Relaxed structures from a DFT study of AlMeCl2 adsorbed on fluorinated monoclinic HfO2(-111), with 18.3 F per nm²

They can include metastable forms and reference structures, such as a clean host or a free molecule. Learned potentials proposed many of the starting structures, and made any amorphous part.

A slab (AlCCl2F48H3Hf36O48), relaxed in r2SCAN+rVV10 with the first 48 atoms held:
139
Lattice="11.8704 0 0 -4.9449 11.0328 0 0 0 32" pbc="T T F"
F 9.338 1.95 5.002
F 3.736 5.632 5
F -1.868 9.308 5
F 0.893 5.012 5.549
F 6.496 1.331 5.55
F 7.156 8.689 5.55
F 2.478 2.905 5.79
F 8.741 6.584 5.793
F 3.136 10.257 5.793
F -0.059 2.375 5.91
F 6.208 6.051 5.912
F 0.603 9.726 5.913
F 7.902 3.656 6.112
F 2.297 7.333 6.113
F -3.308 11.009 6.113
F 10.588 0.273 6.436
F 4.982 3.952 6.436
F -0.624 7.63 6.437
O 4.238 0.622 6.831
Hf 9.644 2.478 6.787
O -1.368 4.301 6.831
Hf 4.039 6.155 6.787
O 4.898 7.978 6.832
Hf -1.566 9.832 6.787
Hf 6.326 0.195 7.047
Hf 0.721 3.875 7.045
Hf 6.986 7.552 7.046
Hf 3.796 2.488 7.232
Hf -1.809 6.166 7.234
Hf 4.457 9.844 7.234
F 8.348 0.873 7.5
F 2.743 4.551 7.499
F -2.862 8.229 7.502
Hf 0.484 0.349 7.714
Hf 6.749 4.027 7.713
Hf 1.143 7.705 7.713
F 1.806 2.053 7.871
O 5.873 2.157 7.941
F 8.072 5.729 7.873
O 0.267 5.835 7.941
F 2.467 9.407 7.875
O 6.533 9.512 7.942
O -0.677 2.062 8.205
O 5.588 5.74 8.205
O -0.017 9.419 8.206
O 8.494 3.226 8.455
O 2.889 6.904 8.455
O -2.716 10.583 8.455
O 3.814 2.944 9.167
O -1.804 6.604 9.216
O 4.474 10.274 9.154
O 6.63 0.202 9.461
O 0.99 3.924 9.511
O 7.263 7.489 9.488
O 0.197 0.27 9.795
O 6.494 3.938 9.819
O 0.878 7.607 9.819
O 4.228 0.403 10.149
Hf 5.481 1.971 10.091
Hf 6.196 9.306 10.064
Hf -0.126 5.686 10.152
Hf -0.274 2.326 10.285
O -1.408 4.119 10.284
Hf 5.988 5.982 10.296
O 4.875 7.762 10.257
Hf 0.371 9.67 10.268
Hf 8.535 3.469 10.5
Hf 2.937 7.149 10.507
Hf -2.685 10.817 10.488
O 9.641 1.683 10.556
O 4.039 5.369 10.562
O -1.534 9.031 10.583
Hf 8.363 0.115 10.677
Hf 2.747 3.807 10.741
Hf -2.866 7.501 10.818
O 1.75 1.866 10.943
O 2.413 9.213 11.007
O 8.028 5.502 11.1
O -3.925 9.262 11.14
O 7.232 1.878 11.337
O 1.658 5.622 11.381
O 4.419 2.818 11.642
O 5.077 10.157 11.59
O -1.197 6.575 11.779
O -0.199 2.644 12.326
O 0.435 9.995 12.348
O 2.887 0.244 12.449
O 6.033 6.32 12.379
O 8.894 3.578 12.6
O 3.345 7.453 12.631
F 0.146 0.182 12.75
O 2.37 3.616 12.891
O 3.12 10.979 12.868
F 6.364 3.704 12.973
Hf 1.526 1.708 13.057
O 8.539 7.26 13.091
F 0.845 7.498 13.062
Hf 2.196 9.172 13.094
Hf 7.768 5.325 13.181
F 6.38 8.738 13.261
F 0.015 4.934 13.391
F 5.545 1.332 13.503
Hf 5.237 10.666 13.494
Hf 7.65 1.939 13.598
Hf 4.378 3.302 13.631
O 4.05 5.242 13.796
Hf 1.993 5.649 13.768
Hf -1.191 7.003 13.769
Hf 4.974 7.023 13.934
Hf -0.782 10.691 13.857
O 9.685 1.497 13.974
Hf -1.293 3.301 13.98
O -1.627 8.913 14.009
F -2.228 5.28 14.235
F 3.226 1.751 14.426
F 4.099 9.143 14.356
F -3.121 10.757 14.556
F 0.419 2.167 14.68
F 6.468 5.649 14.709
Hf -3.784 8.819 14.703
F 1.072 9.695 14.689
F 8.04 3.561 14.799
F 2.966 7.054 15.006
F 0.247 6.561 15.101
F 6.434 10.306 15.089
F 7.367 1.009 15.237
F 5.3 3.146 15.306
F 1.948 4.499 15.28
F 6.35 7.846 15.419
F -2.718 7.287 15.478
F -1.182 3.657 15.837
F -0.865 10.879 15.941
Cl -3.436 9.5 17.141
Al -1.274 10.201 17.539
Cl -0.136 8.442 17.664
H 2.96 1.389 18.52
C 3.594 0.565 18.853
H 4.59 0.971 19.045
H 3.198 0.206 19.805

A slab (AlCCl2F48H3Hf36O48), relaxed in r2SCAN+rVV10 with the first 48 atoms held:
139
Lattice="11.8704 0 0 -4.9449 11.0328 0 0 0 32" pbc="T T F"
F 9.338 1.95 5.002
F 3.736 5.632 5
F -1.868 9.308 5
F 0.893 5.012 5.549
F 6.496 1.331 5.55
F 7.156 8.689 5.55
F 2.478 2.905 5.79
F 8.741 6.584 5.793
F 3.136 10.257 5.793
F -0.059 2.375 5.91
F 6.208 6.051 5.912
F 0.603 9.726 5.913
F 7.902 3.656 6.112
F 2.297 7.333 6.113
F -3.308 11.009 6.113
F 10.588 0.273 6.436
F 4.982 3.952 6.436
F -0.624 7.63 6.437
O 4.238 0.622 6.831
Hf 9.644 2.478 6.787
O -1.368 4.301 6.831
Hf 4.039 6.155 6.787
O 4.898 7.978 6.832
Hf -1.566 9.832 6.787
Hf 6.326 0.195 7.047
Hf 0.721 3.875 7.045
Hf 6.986 7.552 7.046
Hf 3.796 2.488 7.232
Hf -1.809 6.166 7.234
Hf 4.457 9.844 7.234
F 8.348 0.873 7.5
F 2.743 4.551 7.499
F -2.862 8.229 7.502
Hf 0.484 0.349 7.714
Hf 6.749 4.027 7.713
Hf 1.143 7.705 7.713
F 1.806 2.053 7.871
O 5.873 2.157 7.941
F 8.072 5.729 7.873
O 0.267 5.835 7.941
F 2.467 9.407 7.875
O 6.533 9.512 7.942
O -0.677 2.062 8.205
O 5.588 5.74 8.205
O -0.017 9.419 8.206
O 8.494 3.226 8.455
O 2.889 6.904 8.455
O -2.716 10.583 8.455
O 3.803 2.939 9.185
O -1.803 6.587 9.16
O 4.482 10.28 9.181
O 6.596 0.244 9.494
O 0.992 3.833 9.472
O 7.282 7.544 9.48
O 0.213 0.243 9.822
O 6.486 3.926 9.818
O 0.868 7.633 9.803
Hf 5.45 1.996 10.117
Hf -0.066 5.651 10.064
Hf 6.165 9.311 10.113
O 4.183 0.426 10.226
O 4.893 7.765 10.221
Hf -0.28 2.306 10.288
O -1.378 4.095 10.275
Hf 5.991 5.98 10.307
Hf 0.367 9.686 10.289
Hf 8.558 3.495 10.474
Hf 2.929 7.146 10.519
O -1.573 9.034 10.548
Hf -2.683 10.8 10.508
O 9.639 1.688 10.556
O 4.067 5.353 10.559
Hf 8.358 0.114 10.708
Hf -2.86 7.458 10.722
Hf 2.746 3.828 10.766
O 1.745 1.839 11.026
O 8.064 5.492 11.038
O 2.4 9.252 10.951
O 1.679 5.59 11.171
O 7.249 1.928 11.347
O -3.959 9.213 11.346
O -1.152 6.562 11.58
O 4.354 2.805 11.71
O 5.071 10.204 11.688
O 6.07 6.248 12.349
O 0.444 10.068 12.342
O -0.248 2.588 12.392
O 3.426 7.597 12.508
O 8.946 3.615 12.613
O -2.288 11.01 12.595
F 0.161 0.044 12.853
O 7.997 0.001 12.916
F 6.332 3.753 12.918
O -3.166 7.229 12.919
F 0.84 7.517 12.89
O 2.247 3.59 13.007
Hf 1.526 1.658 13.091
F 0.01 5.028 13.113
Hf 2.176 9.133 13.051
Hf 7.752 5.391 13.176
F 6.207 8.571 13.327
Hf 7.665 2.046 13.446
Hf -1.077 6.961 13.503
F 5.622 1.377 13.555
Hf 5.144 10.654 13.649
Hf 4.364 3.351 13.715
O 3.906 5.253 13.72
Hf -3.624 9.217 13.767
O 9.633 1.547 13.947
Hf 4.818 7.013 13.935
O -1.502 8.831 13.939
Hf -1.216 3.295 14.01
Hf -0.689 10.678 14.041
F 3.263 1.712 14.336
Hf 1.819 5.239 14.33
F -2.13 5.349 14.344
F 3.93 9.157 14.337
F 0.277 1.838 14.687
F 7.902 3.723 14.7
F 6.594 5.937 14.7
F 1.094 9.574 14.697
F 2.613 7.015 14.845
F 6.626 10.178 14.95
F -2.815 10.703 14.914
F 0.2 6.55 15.053
F 0.283 4.13 15.229
F 5.389 3.266 15.32
F 8.155 8.089 15.286
F 7.407 1.348 15.389
F 2.731 4.076 15.573
F 4.57 0.138 15.849
F 4.994 7.424 15.785
Cl 9.942 3.017 16.57
Cl 4.439 10.688 16.723
Al 8.311 1.494 16.919
H 6.715 2.929 18.226
C 7.188 1.959 18.397
H 6.392 1.222 18.519
H 7.742 2.017 19.336

A slab (AlCCl2F48H3Hf36O48), relaxed in r2SCAN+rVV10 with the first 48 atoms held:
139
Lattice="11.8704 0 0 -4.9449 11.0328 0 0 0 32" pbc="T T F"
F 9.338 1.95 5.002
F 3.736 5.632 5
F -1.868 9.308 5
F 0.893 5.012 5.549
F 6.496 1.331 5.55
F 7.156 8.689 5.55
F 2.478 2.905 5.79
F 8.741 6.584 5.793
F 3.136 10.257 5.793
F -0.059 2.375 5.91
F 6.208 6.051 5.912
F 0.603 9.726 5.913
F 7.902 3.656 6.112
F 2.297 7.333 6.113
F -3.308 11.009 6.113
F 10.588 0.273 6.436
F 4.982 3.952 6.436
F -0.624 7.63 6.437
O 4.238 0.622 6.831
Hf 9.644 2.478 6.787
O -1.368 4.301 6.831
Hf 4.039 6.155 6.787
O 4.898 7.978 6.832
Hf -1.566 9.832 6.787
Hf 6.326 0.195 7.047
Hf 0.721 3.875 7.045
Hf 6.986 7.552 7.046
Hf 3.796 2.488 7.232
Hf -1.809 6.166 7.234
Hf 4.457 9.844 7.234
F 8.348 0.873 7.5
F 2.743 4.551 7.499
F -2.862 8.229 7.502
Hf 0.484 0.349 7.714
Hf 6.749 4.027 7.713
Hf 1.143 7.705 7.713
F 1.806 2.053 7.871
O 5.873 2.157 7.941
F 8.072 5.729 7.873
O 0.267 5.835 7.941
F 2.467 9.407 7.875
O 6.533 9.512 7.942
O -0.677 2.062 8.205
O 5.588 5.74 8.205
O -0.017 9.419 8.206
O 8.494 3.226 8.455
O 2.889 6.904 8.455
O -2.716 10.583 8.455
O 3.813 2.91 9.171
O -1.794 6.592 9.167
O 4.473 10.27 9.189
O 6.615 0.211 9.512
O 0.998 3.875 9.475
O 7.257 7.562 9.487
O 0.209 0.252 9.822
O 6.483 3.927 9.814
O 0.871 7.61 9.814
Hf 5.492 1.982 10.112
Hf -0.094 5.644 10.083
Hf 6.152 9.339 10.128
O -1.403 4.101 10.246
O 4.203 0.425 10.266
Hf -0.288 2.317 10.295
Hf 5.97 5.991 10.276
O 4.87 7.773 10.283
Hf 0.377 9.682 10.302
O 9.63 1.688 10.544
Hf 8.536 3.477 10.499
O 4.025 5.363 10.503
Hf 2.916 7.136 10.499
O -1.567 9.042 10.546
Hf -2.678 10.825 10.516
Hf 2.759 3.806 10.727
Hf -2.856 7.484 10.705
Hf 8.375 0.115 10.753
O 1.768 1.851 10.981
O 8.009 5.53 10.997
O 2.433 9.197 10.99
O 1.634 5.572 11.321
O -3.952 9.257 11.336
O 7.248 1.91 11.369
O -1.17 6.523 11.627
O 4.454 2.89 11.652
O 5.083 10.195 11.711
O -0.254 2.621 12.332
O 5.97 6.198 12.347
O 0.446 10.008 12.343
O 2.606 0.027 12.631
O 8.884 3.732 12.599
O 3.275 7.321 12.579
O -3.223 7.279 12.828
F 0.146 0.098 12.902
O 2.358 3.635 12.862
F 0.819 7.439 12.902
O 3.045 10.964 12.923
Hf 1.47 1.777 13.06
Hf 7.744 5.444 13.091
Hf 2.146 9.117 13.063
F 6.421 3.709 13.168
F -0.107 4.914 13.321
F 6.244 8.526 13.32
F 5.461 1.336 13.41
Hf 7.625 1.92 13.61
Hf -1.156 6.953 13.563
Hf 4.375 3.288 13.669
Hf 1.923 5.615 13.749
Hf -3.587 9.263 13.704
Hf 5.178 10.64 13.725
O -1.494 8.84 13.837
O 9.665 1.5 13.855
O 3.995 5.201 13.939
Hf 4.851 6.984 13.946
Hf -1.399 3.34 14.056
Hf -0.713 10.699 14.085
F 3.992 9.011 14.17
F 3.163 1.788 14.386
F -2.358 5.493 14.373
F 0.312 2.108 14.68
F 6.59 5.928 14.698
F 1.045 9.516 14.691
F 8.382 3.366 14.898
F 2.754 7.086 14.917
F 6.751 10.134 14.944
F 0.214 6.569 14.988
F -2.716 10.624 14.978
F 7.141 1.076 15.213
F 1.791 4.448 15.235
F 8.246 8.051 15.193
F 5.295 3.148 15.334
F -1.042 3.858 15.829
F 5.252 7.718 15.834
F 4.571 0.163 15.863
Cl 4.423 10.73 16.317
Al 5.045 8.779 17.306
H 7.496 9.389 17.561
Cl 3.296 8.006 18.174
C 6.738 8.93 18.199
H 7.111 7.947 18.5
H 6.655 9.535 19.105

A slab (F48Hf36O48), relaxed in r2SCAN+rVV10 with the first 48 atoms held:
132
Lattice="11.8704 0 0 -4.9449 11.0328 0 0 0 28" pbc="T T F"
F 9.338 1.95 5.002
F 3.736 5.632 5
F -1.868 9.308 5
F 6.496 1.331 5.55
F 0.893 5.012 5.549
F 7.156 8.689 5.55
F 2.478 2.905 5.79
F 8.741 6.584 5.793
F 3.136 10.257 5.793
F -0.059 2.375 5.91
F 6.208 6.051 5.912
F 0.603 9.726 5.913
F 7.902 3.656 6.112
F 2.297 7.333 6.113
F -3.308 11.009 6.113
F 10.588 0.273 6.436
F 4.982 3.952 6.436
F -0.624 7.63 6.437
O 4.238 0.622 6.831
Hf 9.644 2.478 6.787
O -1.368 4.301 6.831
Hf 4.039 6.155 6.787
O 4.898 7.978 6.832
Hf -1.566 9.832 6.787
Hf 6.326 0.195 7.047
Hf 0.721 3.875 7.045
Hf 6.986 7.552 7.046
Hf 3.796 2.488 7.232
Hf -1.809 6.166 7.234
Hf 4.457 9.844 7.234
F 8.348 0.873 7.5
F 2.743 4.551 7.499
F -2.862 8.229 7.502
Hf 0.484 0.349 7.714
Hf 6.749 4.027 7.713
Hf 1.143 7.705 7.713
F 1.806 2.053 7.871
O 5.873 2.157 7.941
F 8.072 5.729 7.873
O 0.267 5.835 7.941
F 2.467 9.407 7.875
O 6.533 9.512 7.942
O -0.677 2.062 8.205
O 5.588 5.74 8.205
O -0.017 9.419 8.206
O 8.494 3.226 8.455
O 2.889 6.904 8.455
O -2.716 10.583 8.455
O 3.816 2.923 9.168
O -1.803 6.613 9.19
O 4.467 10.271 9.158
O 6.615 0.195 9.466
O 0.987 3.897 9.476
O 7.251 7.504 9.457
O 0.203 0.27 9.804
O 6.492 3.937 9.82
O 0.872 7.603 9.815
Hf 5.502 1.961 10.084
Hf -0.113 5.662 10.106
Hf 6.183 9.317 10.064
O 4.23 0.405 10.235
Hf -0.286 2.316 10.291
O -1.403 4.114 10.266
Hf 5.982 5.983 10.288
O 4.877 7.766 10.288
Hf 0.373 9.659 10.288
O 9.632 1.691 10.53
Hf 8.533 3.466 10.513
O 4.037 5.36 10.547
Hf 2.93 7.138 10.503
Hf -2.683 10.818 10.521
O -1.549 9.029 10.56
Hf 8.351 0.131 10.697
Hf 2.733 3.806 10.716
Hf -2.877 7.504 10.748
O 1.75 1.867 10.964
O 2.434 9.195 10.994
O 8.025 5.542 11.059
O -3.937 9.251 11.15
O 7.244 1.884 11.325
O 1.643 5.589 11.32
O 4.424 2.841 11.63
O 5.096 10.227 11.593
O -1.218 6.552 11.708
O -0.253 2.581 12.344
O 6.016 6.248 12.381
O 0.404 9.85 12.364
O 2.78 0.188 12.56
O 8.944 3.683 12.597
O 3.336 7.375 12.636
F 0.192 0.093 12.911
O 2.376 3.632 12.861
F 6.432 3.691 12.906
O 3.07 10.958 12.866
F 0.878 7.378 12.982
Hf 1.503 1.734 13.074
Hf 7.784 5.339 13.139
O 8.536 7.268 13.131
Hf 2.187 9.119 13.084
F 6.27 8.674 13.184
F 5.5 1.181 13.322
F -0.037 4.894 13.369
Hf 5.193 10.642 13.512
Hf 4.437 3.219 13.572
Hf -1.119 6.933 13.649
Hf 7.522 1.862 13.776
Hf 1.997 5.569 13.797
O 4.08 5.123 13.919
Hf 4.944 6.951 13.939
O 9.628 1.455 13.989
Hf -1.372 3.27 14.028
Hf -0.807 10.573 13.965
O -1.641 8.759 14.097
F 4.045 9.125 14.347
F 3.188 1.854 14.442
F -2.28 5.412 14.384
Hf -3.859 8.825 14.532
F 0.364 2.117 14.694
F 6.554 5.587 14.714
F 1.062 9.444 14.694
F 8.281 3.407 14.873
F -2.998 10.617 14.873
F 5.789 2.825 15.005
F 2.974 6.974 15.019
F 0.272 6.546 15.059
F 6.447 10.22 15.096
F 7.378 0.732 15.278
F 1.858 4.439 15.302
F 6.156 7.811 15.35
F 4.445 0.1 15.747
F -1.101 3.745 15.841
F -3.264 7.864 16.023
